Relaxed structures from a DFT study of an adlayer of atomic O on Ni/Si-terminated NiSi(010) (axes b < a < c)

They can include metastable forms and reference structures, such as a clean host or a free molecule. Learned potentials proposed many of the starting structures, and made any amorphous part.

A slab (Ni40O12Si40), relaxed in rev-vdW-DF2 with the first 32 atoms held:
92
Lattice="11.2008 0 0 -5.6004 10.3126 0 0 0 22.5" pbc="T T F"
Ni 1.742 0.04 6
Ni 7.342 0.04 6
Si -0.473 0.931 6
Si 5.128 0.931 6
Ni 1.058 2.618 6
Ni 6.659 2.618 6
Si 3.273 3.509 6
Si 8.873 3.509 6
Ni 1.742 5.196 6
Ni 7.343 5.196 6
Si -0.473 6.087 6
Si 5.128 6.087 6
Ni 1.058 7.774 6
Ni 6.659 7.774 6
Si -2.328 8.666 6
Si 3.273 8.666 6
Si 2.328 1.647 7.682
Si 7.928 1.647 7.682
Ni -1.058 2.538 7.682
Ni 4.542 2.538 7.682
Si 0.473 4.225 7.682
Si 6.073 4.225 7.682
Ni -1.742 5.117 7.682
Ni 3.858 5.117 7.682
Si -3.273 6.803 7.682
Si 2.328 6.803 7.682
Ni -1.058 7.695 7.682
Ni 4.542 7.695 7.682
Si 0.473 9.382 7.682
Si 6.073 9.382 7.682
Ni -1.742 10.273 7.682
Ni 3.858 10.273 7.682
Ni 7.353 0.048 9.342
Si -0.441 0.921 9.347
Ni 6.632 2.642 9.339
Si 8.82 3.5 9.297
Ni 1.778 5.195 9.348
Si -0.401 6.095 9.283
Ni 6.616 7.764 9.342
Si -2.387 8.699 9.29
Si 3.267 8.662 9.342
Ni 1.738 0.061 9.37
Si 5.131 0.961 9.351
Ni 1.066 2.624 9.35
Si 3.32 3.551 9.405
Ni 7.3 5.192 9.381
Ni 1.09 7.793 9.354
Si 5.078 6.05 9.452
Ni -1.077 7.704 10.817
Si 7.974 1.666 10.934
Si 0.416 4.252 10.932
Ni -1.725 5.115 10.867
Si -3.198 6.848 10.915
Si 2.364 1.69 10.993
Ni -1.108 2.522 10.955
Si 2.357 6.76 11.029
Ni 4.486 7.692 11.012
Si 6.049 9.332 11.027
Si 0.421 9.418 10.962
Ni -1.716 10.271 11.022
Ni 3.895 10.257 10.998
Ni 4.504 2.485 11.052
Si 6.033 4.178 11.074
Ni 3.896 5.063 11.328
Ni 7.346 0.029 12.448
Ni 0.924 2.641 12.404
Ni 1.047 7.829 12.44
Ni 1.752 0.043 12.465
Ni 7.413 5.218 12.452
Ni 6.804 2.639 12.561
Ni 1.49 5.345 12.569
Ni 6.912 7.822 12.576
Si 8.997 3.587 12.844
Si -0.643 6.036 12.847
Si -2.175 8.694 12.849
Si 3.229 8.609 12.918
Si 10.064 0.965 13.131
Si 4.536 0.97 13.164
Si 3.404 3.739 13.418
Si 4.609 6.061 13.361
O 0.457 0.993 13.486
O 6.142 1.084 13.491
O 6.225 6.32 13.506
O -1.144 7.503 13.509
O 1.793 3.807 13.709
O -1.53 4.89 13.7
O 9.35 2.294 13.838
O 3.686 9.976 13.828
O 3.843 2.242 13.922
O 3.819 7.407 13.908
O -1.735 9.945 13.894
O 4.245 4.801 14.364

A slab (Ni40O12Si40), relaxed in rev-vdW-DF2 with the first 32 atoms held:
92
Lattice="11.2008 0 0 -5.6004 10.3126 0 0 0 22.5" pbc="T T F"
Ni 1.742 0.04 6
Ni 7.342 0.04 6
Si -0.473 0.931 6
Si 5.128 0.931 6
Ni 1.058 2.618 6
Ni 6.659 2.618 6
Si 3.273 3.509 6
Si 8.873 3.509 6
Ni 1.742 5.196 6
Ni 7.343 5.196 6
Si -0.473 6.087 6
Si 5.128 6.087 6
Ni 1.058 7.774 6
Ni 6.659 7.774 6
Si -2.328 8.666 6
Si 3.273 8.666 6
Si 2.328 1.647 7.682
Si 7.928 1.647 7.682
Ni -1.058 2.538 7.682
Ni 4.542 2.538 7.682
Si 0.473 4.225 7.682
Si 6.073 4.225 7.682
Ni -1.742 5.117 7.682
Ni 3.858 5.117 7.682
Si -3.273 6.803 7.682
Si 2.328 6.803 7.682
Ni -1.058 7.695 7.682
Ni 4.542 7.695 7.682
Si 0.473 9.382 7.682
Si 6.073 9.382 7.682
Ni -1.742 10.273 7.682
Ni 3.858 10.273 7.682
Si 5.21 0.927 9.278
Si 3.221 3.538 9.295
Si 5.136 6.114 9.345
Ni 1.039 7.761 9.318
Ni 6.643 7.793 9.337
Si -2.382 8.646 9.288
Si 3.273 8.696 9.349
Ni 1.716 0.047 9.354
Ni 7.376 0.057 9.372
Si -0.503 0.962 9.409
Ni 1.021 2.632 9.358
Ni 6.692 2.638 9.358
Si 8.915 3.514 9.414
Ni 1.717 5.193 9.381
Ni 7.37 5.19 9.355
Si -0.482 6.038 9.401
Ni 4.521 2.517 10.823
Ni -1.712 10.25 10.844
Si 2.407 1.669 10.914
Si 5.984 4.276 10.924
Si 2.353 6.844 10.943
Ni -1.106 7.684 10.938
Si 0.429 9.332 10.943
Si 7.956 1.662 11.046
Ni 3.867 5.116 11.014
Si -3.236 6.814 10.962
Ni 4.491 7.703 10.992
Si 6.045 9.36 11.022
Si 0.439 4.164 11.075
Ni 3.905 10.28 11.122
Ni -1.133 2.526 11.187
Ni -1.706 5.092 11.178
Ni 1.841 0.014 12.431
Ni 6.48 2.579 12.399
Ni 1.788 5.199 12.45
Ni 7.275 5.279 12.449
Ni 7.177 0.067 12.465
Ni 6.753 7.829 12.546
Ni 1.127 7.88 12.539
Ni 1.273 2.595 12.568
Si 4.964 0.792 12.831
Si -2.224 8.634 12.837
Si 3.399 3.437 12.88
Si 3.277 8.759 12.964
Si 4.381 6.071 13.152
Si 10.24 0.871 13.273
Si 9.13 3.494 13.332
Si -1.039 6.029 13.254
O 0.567 6.32 13.437
O 5.966 6.344 13.445
O 0.655 1.027 13.531
O 4.402 2.231 13.545
O 7.516 3.684 13.545
O -1.541 9.949 13.668
O -1.855 7.348 13.848
O 3.534 7.33 13.806
O 3.837 4.699 13.92
O 4.073 9.803 13.997
O 9.509 2.089 14.096
O -1.322 4.699 14.181

A slab (Ni40O13Si40), relaxed in rev-vdW-DF2 with the first 32 atoms held:
93
Lattice="11.2008 0 0 -5.6004 10.3126 0 0 0 22.5" pbc="T T F"
Ni 1.742 0.04 6
Ni 7.342 0.04 6
Si -0.473 0.931 6
Si 5.128 0.931 6
Ni 1.058 2.618 6
Ni 6.659 2.618 6
Si 3.273 3.509 6
Si 8.873 3.509 6
Ni 1.742 5.196 6
Ni 7.343 5.196 6
Si -0.473 6.087 6
Si 5.128 6.087 6
Ni 1.058 7.774 6
Ni 6.659 7.774 6
Si -2.328 8.666 6
Si 3.273 8.666 6
Si 2.328 1.647 7.682
Si 7.928 1.647 7.682
Ni -1.058 2.538 7.682
Ni 4.542 2.538 7.682
Si 0.473 4.225 7.682
Si 6.073 4.225 7.682
Ni -1.742 5.117 7.682
Ni 3.858 5.117 7.682
Si -3.273 6.803 7.682
Si 2.328 6.803 7.682
Ni -1.058 7.695 7.682
Ni 4.542 7.695 7.682
Si 0.473 9.382 7.682
Si 6.073 9.382 7.682
Ni -1.742 10.273 7.682
Ni 3.858 10.273 7.682
Ni 1.736 0.044 9.348
Si 5.162 0.934 9.347
Ni 1.017 2.626 9.347
Si 3.244 3.517 9.322
Ni 7.367 5.183 9.349
Si 5.152 6.093 9.346
Ni 1.04 7.776 9.329
Ni 6.654 7.787 9.33
Si -2.338 8.678 9.326
Si 3.268 8.69 9.334
Ni 7.364 0.048 9.35
Si -0.498 0.952 9.396
Ni 6.669 2.626 9.372
Si 8.91 3.512 9.399
Ni 1.731 5.184 9.367
Si -0.475 6.067 9.388
Si 2.373 1.656 10.922
Si -3.216 6.814 10.928
Si 2.378 6.818 10.912
Si 7.981 1.64 10.985
Ni 4.475 2.527 10.96
Si 0.429 4.183 11.036
Si 6.021 4.269 10.974
Ni 3.886 5.11 11.02
Ni -1.092 7.697 10.985
Ni 4.498 7.69 10.975
Si 0.446 9.375 10.979
Si 6.041 9.365 10.988
Ni -1.699 10.258 11
Ni -1.703 5.101 11.129
Ni 3.901 10.254 11.098
Ni -1.137 2.522 11.175
Ni 6.501 2.561 12.333
Ni -3.798 10.305 12.432
Ni 7.348 0.002 12.507
Ni 1.135 2.604 12.513
Ni 1.778 5.187 12.451
Ni 7.332 5.339 12.494
Ni 1.121 7.816 12.462
Ni 6.71 7.796 12.469
Si 3.319 3.445 12.917
Si -2.31 8.515 12.917
Si 3.331 8.644 12.927
Si 4.454 0.806 13.15
Si -1.029 5.93 13.241
Si 4.426 6.015 13.159
Si 10.216 0.777 13.268
Si 9.176 3.369 13.307
O 0.559 6.305 13.433
O 0.618 1.027 13.507
O 6.048 0.979 13.468
O 7.582 3.687 13.457
O 5.996 6.349 13.474
O 3.653 2.083 13.832
O 3.503 7.224 13.803
O 3.978 4.615 13.927
O -1.925 7.177 13.86
O -1.737 9.753 13.901
O 4.148 9.666 13.968
O 9.417 1.946 14.099
O -1.219 4.553 14.129

A slab (Ni40O13Si40), relaxed in rev-vdW-DF2 with the first 32 atoms held:
93
Lattice="11.2008 0 0 -5.6004 10.3126 0 0 0 22.5" pbc="T T F"
Ni 1.742 0.04 6
Ni 7.342 0.04 6
Si -0.473 0.931 6
Si 5.128 0.931 6
Ni 1.058 2.618 6
Ni 6.659 2.618 6
Si 3.273 3.509 6
Si 8.873 3.509 6
Ni 1.742 5.196 6
Ni 7.343 5.196 6
Si -0.473 6.087 6
Si 5.128 6.087 6
Ni 1.058 7.774 6
Ni 6.659 7.774 6
Si -2.328 8.666 6
Si 3.273 8.666 6
Si 2.328 1.647 7.682
Si 7.928 1.647 7.682
Ni -1.058 2.538 7.682
Ni 4.542 2.538 7.682
Si 0.473 4.225 7.682
Si 6.073 4.225 7.682
Ni -1.742 5.117 7.682
Ni 3.858 5.117 7.682
Si -3.273 6.803 7.682
Si 2.328 6.803 7.682
Ni -1.058 7.695 7.682
Ni 4.542 7.695 7.682
Si 0.473 9.382 7.682
Si 6.073 9.382 7.682
Ni -1.742 10.273 7.682
Ni 3.858 10.273 7.682
Si 5.214 6.103 9.25
Ni 1.015 2.63 9.345
Si 3.197 3.486 9.275
Ni 7.402 5.207 9.341
Ni 1.009 7.783 9.348
Si 3.226 8.703 9.298
Ni 1.766 0.03 9.355
Ni 7.342 0.048 9.372
Si 5.148 0.887 9.373
Si -0.502 0.974 9.379
Ni 6.668 2.608 9.354
Si 8.924 3.537 9.404
Ni 1.699 5.198 9.358
Si -0.516 6.101 9.425
Ni 6.698 7.793 9.353
Si -2.286 8.657 9.417
Ni 3.868 5.119 10.787
Ni 4.515 7.678 10.829
Si 2.385 1.654 10.93
Ni 4.5 2.534 10.902
Si 5.988 4.268 10.861
Si 2.39 6.84 10.895
Si 5.985 9.423 10.914
Si 7.979 1.678 10.978
Si -3.24 6.775 11.033
Si 0.472 4.188 11.059
Si 0.449 9.335 11.052
Ni -1.674 10.25 11.104
Ni 3.885 10.264 11.062
Ni -1.128 2.554 11.156
Ni -1.654 5.111 11.2
Ni -1.124 7.672 11.201
Ni 1.768 0.046 12.384
Ni 6.542 2.706 12.358
Ni 1.917 5.15 12.415
Ni 6.485 7.726 12.369
Ni 7.409 0.029 12.465
Ni 1.196 2.632 12.549
Ni 7.079 5.284 12.505
Ni 1.273 7.807 12.546
Si 3.434 3.377 12.836
Si 4.888 5.947 12.786
Si 3.417 8.573 12.912
Si 4.586 0.782 13.232
Si 10.143 0.803 13.24
Si 9.186 3.436 13.299
Si -0.775 5.937 13.337
Si -1.977 8.476 13.332
O 6.179 1.123 13.413
O 0.538 1.079 13.463
O 7.613 3.819 13.55
O -3.587 8.747 13.48
O 4.157 4.677 13.632
O 0.825 6.244 13.557
O 4.241 7.262 13.589
O 3.737 2.073 13.85
O 9.343 1.982 14.048
O 4.032 9.721 13.965
O -1.054 4.501 14.102
O -1.638 7.083 14.146
O -1.243 9.726 14.124

A slab (Ni40O13Si40), relaxed in rev-vdW-DF2 with the first 32 atoms held:
93
Lattice="11.2008 0 0 -5.6004 10.3126 0 0 0 22.5" pbc="T T F"
Ni 1.742 0.04 6
Ni 7.342 0.04 6
Si -0.473 0.931 6
Si 5.128 0.931 6
Ni 1.058 2.618 6
Ni 6.659 2.618 6
Si 3.273 3.509 6
Si 8.873 3.509 6
Ni 1.742 5.196 6
Ni 7.343 5.196 6
Si -0.473 6.087 6
Si 5.128 6.087 6
Ni 1.058 7.774 6
Ni 6.659 7.774 6
Si -2.328 8.666 6
Si 3.273 8.666 6
Si 2.328 1.647 7.682
Si 7.928 1.647 7.682
Ni -1.058 2.538 7.682
Ni 4.542 2.538 7.682
Si 0.473 4.225 7.682
Si 6.073 4.225 7.682
Ni -1.742 5.117 7.682
Ni 3.858 5.117 7.682
Si -3.273 6.803 7.682
Si 2.328 6.803 7.682
Ni -1.058 7.695 7.682
Ni 4.542 7.695 7.682
Si 0.473 9.382 7.682
Si 6.073 9.382 7.682
Ni -1.742 10.273 7.682
Ni 3.858 10.273 7.682
Si 5.154 0.912 9.34
Ni 6.667 2.614 9.342
Si 3.22 3.504 9.318
Ni 7.397 5.2 9.341
Si 5.189 6.096 9.281
Ni 1.021 7.771 9.327
Ni 6.672 7.787 9.342
Si 3.248 8.696 9.326
Ni 1.754 0.04 9.367
Ni 7.351 0.052 9.368
Si -0.499 0.964 9.385
Ni 1.025 2.623 9.353
Si 8.914 3.52 9.407
Ni 1.707 5.195 9.364
Si -0.524 6.104 9.405
Si -2.323 8.654 9.386
Ni 4.517 2.531 10.948
Si 6.018 4.241 10.887
Ni 3.906 5.117 10.879
Si 2.363 6.842 10.918
Ni 4.512 7.67 10.916
Si 5.977 9.4 10.923
Si 2.4 1.686 10.961
Si 7.984 1.67 11
Si 0.412 4.223 11.004
Si -3.268 6.789 11.022
Si 0.425 9.319 10.977
Ni -1.679 10.252 11.011
Ni -1.137 7.669 11.144
Ni 3.893 10.261 11.077
Ni -1.118 2.539 11.155
Ni -1.69 5.128 11.171
Ni 1.795 0.029 12.321
Ni 1.903 5.163 12.332
Ni 7.314 0.043 12.401
Ni 6.575 2.579 12.415
Ni 1.052 2.63 12.481
Ni 7.184 5.256 12.497
Ni 6.544 7.749 12.466
Ni 1.202 7.879 12.55
Si 4.912 6.114 12.826
Si 5.165 0.691 12.984
Si 3.343 8.557 12.976
Si 4.011 3.403 13.102
Si 10.164 0.748 13.26
Si 9.268 3.358 13.294
Si -0.776 5.939 13.316
Si -1.848 8.501 13.27
O 0.566 0.995 13.445
O 2.428 3.588 13.433
O 7.682 3.741 13.482
O 0.816 6.264 13.497
O -3.447 8.807 13.459
O 4.804 4.718 13.746
O 3.974 7.17 13.705
O 4.671 2.062 13.85
O -1.001 9.758 13.944
O 4.049 9.672 13.995
O 9.411 1.939 14.104
O -1.039 4.497 14.073
O -1.597 7.111 14.131

A slab (Ni40O13Si40), relaxed in rev-vdW-DF2 with the first 32 atoms held:
93
Lattice="11.2008 0 0 -5.6004 10.3126 0 0 0 22.5" pbc="T T F"
Ni 1.742 0.04 6
Ni 7.342 0.04 6
Si -0.473 0.931 6
Si 5.128 0.931 6
Ni 1.058 2.618 6
Ni 6.659 2.618 6
Si 3.273 3.509 6
Si 8.873 3.509 6
Ni 1.742 5.196 6
Ni 7.343 5.196 6
Si -0.473 6.087 6
Si 5.128 6.087 6
Ni 1.058 7.774 6
Ni 6.659 7.774 6
Si -2.328 8.666 6
Si 3.273 8.666 6
Si 2.328 1.647 7.682
Si 7.928 1.647 7.682
Ni -1.058 2.538 7.682
Ni 4.542 2.538 7.682
Si 0.473 4.225 7.682
Si 6.073 4.225 7.682
Ni -1.742 5.117 7.682
Ni 3.858 5.117 7.682
Si -3.273 6.803 7.682
Si 2.328 6.803 7.682
Ni -1.058 7.695 7.682
Ni 4.542 7.695 7.682
Si 0.473 9.382 7.682
Si 6.073 9.382 7.682
Ni -1.742 10.273 7.682
Ni 3.858 10.273 7.682
Ni 7.333 0.057 9.334
Si -0.434 0.948 9.321
Ni 1.032 7.784 9.328
Ni 6.656 7.763 9.32
Si -2.329 8.69 9.346
Si 3.228 8.669 9.285
Ni 1.765 0.057 9.355
Si 5.101 0.966 9.4
Ni 1.056 2.633 9.361
Ni 6.635 2.629 9.379
Si 3.289 3.498 9.399
Si 8.875 3.531 9.357
Ni 1.76 5.178 9.359
Ni 7.349 5.179 9.366
Si -0.477 6.087 9.372
Si 5.143 6.051 9.365
Si 8.016 1.655 10.936
Si -3.237 6.812 10.946
Si 2.395 6.825 10.897
Ni 4.513 7.689 10.91
Si 6.04 9.347 10.93
Ni 3.898 10.239 10.909
Si 2.349 1.643 11.024
Ni -1.099 2.518 11.004
Si 6.023 4.235 11.031
Si 0.414 4.255 10.977
Ni -1.107 7.701 11
Si 0.425 9.39 10.965
Ni -1.695 5.11 11.105
Ni 3.901 5.108 11.104
Ni -1.702 10.262 11.095
Ni 4.436 2.527 11.154
Ni 0.924 2.536 12.433
Ni 6.576 2.512 12.371
Ni 1.756 5.328 12.443
Ni 1.181 7.88 12.445
Ni 1.834 10.296 12.42
Ni 1.634 0.025 12.455
Ni 7.404 5.254 12.492
Ni 6.718 7.868 12.5
Si 3.41 8.595 12.848
Si 10.656 0.706 12.947
Si -2.337 8.584 12.973
Si -1.788 3.368 13.205
Si -1.033 6.003 13.221
Si 4.551 5.968 13.22
Si 4.582 0.747 13.269
Si 3.601 3.379 13.303
O 7.807 3.52 13.434
O 6.127 6.356 13.438
O 0.521 6.463 13.442
O 6.197 0.897 13.498
O 2.001 3.693 13.471
O 4.226 9.773 13.72
O -2.021 7.17 13.841
O 3.65 7.232 13.808
O 10.089 2.001 13.865
O -1.601 9.683 13.989
O 3.867 1.971 14.105
O -1.124 4.602 14.075
O 4.371 4.594 14.111

A slab (Ni40O14Si40), relaxed in rev-vdW-DF2 with the first 32 atoms held:
94
Lattice="11.2008 0 0 -5.6004 10.3126 0 0 0 22.5" pbc="T T F"
Ni 1.742 0.04 6
Ni 7.342 0.04 6
Si -0.473 0.931 6
Si 5.128 0.931 6
Ni 1.058 2.618 6
Ni 6.659 2.618 6
Si 3.273 3.509 6
Si 8.873 3.509 6
Ni 1.742 5.196 6
Ni 7.343 5.196 6
Si -0.473 6.087 6
Si 5.128 6.087 6
Ni 1.058 7.774 6
Ni 6.659 7.774 6
Si -2.328 8.666 6
Si 3.273 8.666 6
Si 2.328 1.647 7.682
Si 7.928 1.647 7.682
Ni -1.058 2.538 7.682
Ni 4.542 2.538 7.682
Si 0.473 4.225 7.682
Si 6.073 4.225 7.682
Ni -1.742 5.117 7.682
Ni 3.858 5.117 7.682
Si -3.273 6.803 7.682
Si 2.328 6.803 7.682
Ni -1.058 7.695 7.682
Ni 4.542 7.695 7.682
Si 0.473 9.382 7.682
Si 6.073 9.382 7.682
Ni -1.742 10.273 7.682
Ni 3.858 10.273 7.682
Ni 1.755 0.052 9.337
Ni 7.355 0.052 9.337
Ni 1.045 7.782 9.324
Ni 6.645 7.782 9.324
Si -2.332 8.695 9.322
Si 3.269 8.695 9.322
Si -0.481 0.947 9.385
Si 5.119 0.947 9.385
Ni 1.034 2.623 9.382
Ni 6.634 2.622 9.381
Si 3.278 3.499 9.374
Si 8.878 3.5 9.373
Ni 1.756 5.171 9.356
Ni 7.357 5.171 9.356
Si -0.451 6.072 9.356
Si 5.149 6.072 9.356
Si -3.198 6.82 10.876
Si 2.403 6.819 10.876
Si 2.385 1.632 10.966
Si 7.986 1.632 10.965
Si 0.433 4.25 11.022
Si 6.033 4.249 11.022
Ni -1.088 7.693 10.954
Ni 4.512 7.693 10.955
Si 0.443 9.39 10.958
Si 6.043 9.389 10.958
Ni -1.151 2.524 11.093
Ni 4.449 2.523 11.093
Ni -1.693 5.108 11.058
Ni 3.907 5.108 11.058
Ni -1.69 10.236 11.07
Ni 3.91 10.236 11.07
Ni 0.916 2.506 12.365
Ni 6.516 2.505 12.365
Ni 1.111 7.808 12.394
Ni 6.712 7.807 12.396
Ni 1.806 5.36 12.487
Ni 7.405 5.36 12.486
Ni -3.777 10.262 12.458
Ni 1.824 10.263 12.458
Si -2.292 8.435 12.935
Si 3.308 8.435 12.936
Si -1.035 5.854 13.206
Si 4.565 5.853 13.206
Si 4.569 0.604 13.263
Si 10.169 0.604 13.263
Si 3.647 3.24 13.252
Si 9.248 3.241 13.252
O 2.073 3.667 13.374
O 7.673 3.667 13.373
O 0.564 0.876 13.49
O 6.165 0.876 13.491
O 0.488 6.396 13.457
O 6.088 6.395 13.457
O -2.074 6.996 13.806
O 3.526 6.996 13.806
O -1.118 4.429 14.039
O 4.482 4.429 14.038
O -1.517 9.497 13.972
O 4.083 9.497 13.971
O 3.783 1.811 14.059
O 9.383 1.812 14.06

A slab (Ni40O14Si40), relaxed in rev-vdW-DF2 with the first 32 atoms held:
94
Lattice="11.2008 0 0 -5.6004 10.3126 0 0 0 22.5" pbc="T T F"
Ni 1.742 0.04 6
Ni 7.342 0.04 6
Si -0.473 0.931 6
Si 5.128 0.931 6
Ni 1.058 2.618 6
Ni 6.659 2.618 6
Si 3.273 3.509 6
Si 8.873 3.509 6
Ni 1.742 5.196 6
Ni 7.343 5.196 6
Si -0.473 6.087 6
Si 5.128 6.087 6
Ni 1.058 7.774 6
Ni 6.659 7.774 6
Si -2.328 8.666 6
Si 3.273 8.666 6
Si 2.328 1.647 7.682
Si 7.928 1.647 7.682
Ni -1.058 2.538 7.682
Ni 4.542 2.538 7.682
Si 0.473 4.225 7.682
Si 6.073 4.225 7.682
Ni -1.742 5.117 7.682
Ni 3.858 5.117 7.682
Si -3.273 6.803 7.682
Si 2.328 6.803 7.682
Ni -1.058 7.695 7.682
Ni 4.542 7.695 7.682
Si 0.473 9.382 7.682
Si 6.073 9.382 7.682
Ni -1.742 10.273 7.682
Ni 3.858 10.273 7.682
Ni 1.761 0.033 9.339
Ni 1.021 2.623 9.338
Si 3.239 3.514 9.309
Ni 7.388 5.191 9.339
Si 5.173 6.097 9.325
Ni 1.008 7.777 9.336
Si 3.239 8.686 9.312
Ni 7.355 0.042 9.356
Si 5.155 0.914 9.368
Si -0.494 0.955 9.377
Ni 6.664 2.62 9.369
Si 8.91 3.518 9.392
Ni 1.726 5.188 9.351
Si -0.5 6.081 9.407
Ni 6.678 7.785 9.368
Si -2.289 8.676 9.384
Si 2.4 1.657 10.896
Ni 4.492 2.539 10.943
Si 6.01 4.29 10.934
Si 2.366 6.816 10.895
Ni 4.465 7.688 10.921
Si 6.021 9.429 10.947
Si 7.988 1.644 10.963
Si 0.438 4.183 11.014
Ni 3.886 5.111 10.956
Si -3.175 6.8 10.953
Si 0.464 9.362 11.023
Ni -1.132 2.518 11.138
Ni -1.094 7.686 11.124
Ni -1.666 10.254 11.07
Ni 3.9 10.251 11.072
Ni -1.674 5.082 11.155
Ni 6.528 2.624 12.31
Ni 6.498 7.705 12.26
Ni 1.825 0.113 12.419
Ni 1.846 5.127 12.404
Ni 1.139 2.598 12.47
Ni 7.34 5.287 12.458
Ni 1.128 7.767 12.49
Ni 1.825 10.3 12.502
Si 3.33 3.241 12.936
Si 3.373 8.537 12.913
Si 4.413 5.885 13.135
Si 4.598 0.654 13.233
Si 10.21 0.672 13.252
Si 9.206 3.246 13.295
Si -0.901 5.761 13.312
Si -1.967 8.361 13.284
O 6.172 1.065 13.42
O 5.975 6.226 13.435
O -3.543 8.762 13.381
O 0.571 1.077 13.5
O 7.648 3.692 13.467
O 0.673 6.197 13.466
O 3.498 7.102 13.782
O 3.684 1.884 13.866
O 3.954 4.472 13.888
O 4.251 9.524 13.937
O 9.306 1.784 14.052
O -1.059 4.328 14.114
O -1.783 6.923 14.076
O -1.157 9.556 14.085

A slab (Ni40O14Si40), relaxed in rev-vdW-DF2 with the first 32 atoms held:
94
Lattice="11.2008 0 0 -5.6004 10.3126 0 0 0 22.5" pbc="T T F"
Ni 1.742 0.04 6
Ni 7.342 0.04 6
Si -0.473 0.931 6
Si 5.128 0.931 6
Ni 1.058 2.618 6
Ni 6.659 2.618 6
Si 3.273 3.509 6
Si 8.873 3.509 6
Ni 1.742 5.196 6
Ni 7.343 5.196 6
Si -0.473 6.087 6
Si 5.128 6.087 6
Ni 1.058 7.774 6
Ni 6.659 7.774 6
Si -2.328 8.666 6
Si 3.273 8.666 6
Si 2.328 1.647 7.682
Si 7.928 1.647 7.682
Ni -1.058 2.538 7.682
Ni 4.542 2.538 7.682
Si 0.473 4.225 7.682
Si 6.073 4.225 7.682
Ni -1.742 5.117 7.682
Ni 3.858 5.117 7.682
Si -3.273 6.803 7.682
Si 2.328 6.803 7.682
Ni -1.058 7.695 7.682
Ni 4.542 7.695 7.682
Si 0.473 9.382 7.682
Si 6.073 9.382 7.682
Ni -1.742 10.273 7.682
Ni 3.858 10.273 7.682
Si 3.231 3.477 9.339
Ni 7.393 5.2 9.339
Si 5.199 6.088 9.271
Ni 1.009 7.79 9.325
Ni 6.684 7.788 9.339
Si 3.241 8.701 9.298
Ni 1.775 0.04 9.371
Ni 7.341 0.046 9.359
Si 5.12 0.909 9.396
Si -0.478 0.953 9.364
Ni 1.03 2.614 9.359
Ni 6.645 2.603 9.358
Si 8.902 3.523 9.39
Ni 1.718 5.188 9.354
Si -0.518 6.115 9.396
Si -2.293 8.674 9.412
Si 6.002 4.248 10.892
Ni 3.893 5.119 10.861
Si 2.397 6.855 10.852
Ni 4.522 7.674 10.868
Si 6 9.399 10.924
Si 2.379 1.667 10.996
Si 7.987 1.661 10.961
Ni 4.484 2.525 11.032
Si 0.402 4.234 10.972
Si -3.267 6.79 11.014
Si 0.444 9.339 11.019
Ni 3.907 10.246 11.025
Ni -1.127 2.525 11.116
Ni -1.69 5.127 11.137
Ni -1.654 10.246 11.137
Ni -1.144 7.672 11.172
Ni 1.866 5.263 12.313
Ni 6.559 2.651 12.381
Ni 6.483 7.699 12.428
Ni -3.797 10.31 12.37
Ni 1.883 10.263 12.416
Ni 0.981 2.652 12.458
Ni 7.185 5.267 12.495
Ni 1.23 7.802 12.489
Si 4.925 5.916 12.847
Si 3.418 8.424 12.916
Si 10.185 0.669 13.224
Si 3.838 3.276 13.197
Si 4.718 0.626 13.307
Si 9.29 3.263 13.263
Si -0.804 5.834 13.306
Si -1.966 8.355 13.336
O 0.563 0.996 13.444
O 6.309 1.004 13.427
O 2.278 3.719 13.379
O 7.743 3.756 13.448
O 0.75 6.292 13.523
O -3.554 8.721 13.501
O 4.007 7.034 13.678
O 4.752 4.53 13.794
O 4.144 9.546 13.917
O 9.351 1.82 14.05
O -0.949 4.356 14.031
O 3.96 1.878 14.07
O -1.751 6.912 14.113
O -1.112 9.526 14.126
